Relaxed point defects in Ti5Al2C3 (R-3m)

Each is one defect in a periodic cell, named by the atoms that it adds and removes. Nearby atoms may have rearranged, and its site needn't be the most stable one. Unless it was free, the lattice is the bulk crystal's, which may come from another functional.

One Ti vacancy (Al18C27Ti44), relaxed in r2SCAN:
89
Lattice="-3.0635 3.5374 16.1781 -7.6588 -4.4218 16.1781 -1.5318 -0.8844 32.3563" pbc="T T T"
Ti 0 0 0.002
Ti -3.091 -1.785 6.912
Ti -1.492 0.861 6.984
C -1.593 -0.919 8.03
Al -3.056 -1.764 11.511
Al -1.532 0.886 11.527
Ti -4.594 -2.652 13.803
Ti -3.061 0.002 13.814
C -6.126 -3.537 14.886
C -4.595 -0.884 14.885
C -1.532 -0.885 14.888
C -3.064 1.769 14.892
Ti -6.126 -1.769 16.18
Ti -3.064 -1.769 16.18
Ti -4.595 0.885 16.181
Ti -1.531 0.884 16.182
C -4.595 -2.653 17.474
C -3.064 0 17.475
Ti -6.127 -3.537 18.549
Ti -3.064 1.767 18.55
Ti -4.595 -0.885 18.55
Ti -1.533 -0.885 18.551
Al -7.657 -4.421 20.845
Al -6.122 -1.773 20.846
Al -3.065 -1.769 20.84
Al -4.587 0.883 20.846
Ti -7.66 -0.852 23.091
Ti -4.585 -0.89 23.121
Ti -1.542 -0.891 23.121
Ti -6.167 -3.56 23.163
Ti -3.064 1.814 23.162
C -7.659 -2.583 24.208
C -4.617 -2.666 24.278
C -6.124 -0.001 24.262
C -3.064 0.025 24.278
Ti -6.146 -1.762 25.402
Ti -3.063 -1.769 25.411
Ti -4.61 0.898 25.402
Al -6.128 -3.538 27.706
Al -7.662 -0.893 27.69
Al -4.587 -0.888 27.687
Al -1.539 -0.889 27.685
Al -3.062 1.767 27.705
Ti -7.658 -4.421 29.992
Ti -9.19 -1.77 29.992
Ti -6.125 -1.77 29.993
Ti -3.063 -1.768 29.984
Ti -4.592 0.885 29.992
C -7.658 -2.652 31.066
C -4.594 -2.653 31.07
C -6.127 0 31.063
C -3.064 -0.001 31.07
Ti -6.126 -3.537 32.36
Ti -7.658 -0.883 32.358
Ti -4.595 -0.884 32.359
Ti -3.064 1.769 32.36
C -7.659 -4.422 33.654
C -9.191 -1.768 33.654
C -6.127 -1.768 33.655
C -3.063 -1.768 33.654
C -4.596 0.884 33.653
Ti -7.661 -2.653 34.729
Ti -4.595 -2.653 34.73
Ti -6.128 0 34.729
Ti -3.065 0 34.728
Al -9.197 -3.54 37.024
Al -6.129 -3.538 36.991
Al -7.66 -0.878 37.024
Al -4.592 -0.877 37.024
Ti -7.632 -2.67 39.269
Ti -6.127 0.011 39.299
C -7.662 -4.424 40.439
C -9.129 -1.804 40.386
C -6.127 -1.766 40.44
C -4.574 0.872 40.456
Ti -9.176 -3.524 41.581
Ti -6.127 -3.538 41.588
Ti -7.663 -0.905 41.58
Ti -4.591 -0.904 41.58
Al -7.668 -2.651 43.868
Al -6.126 0.009 43.865
Ti -9.192 -3.537 46.17
Ti -7.659 -0.882 46.171
C -9.189 -1.769 47.244
C -9.19 -3.538 49.832
C -7.658 -0.885 49.833
Ti -9.191 -1.77 50.907
Al -10.728 -2.658 53.202
Ti -10.703 -2.647 57.759
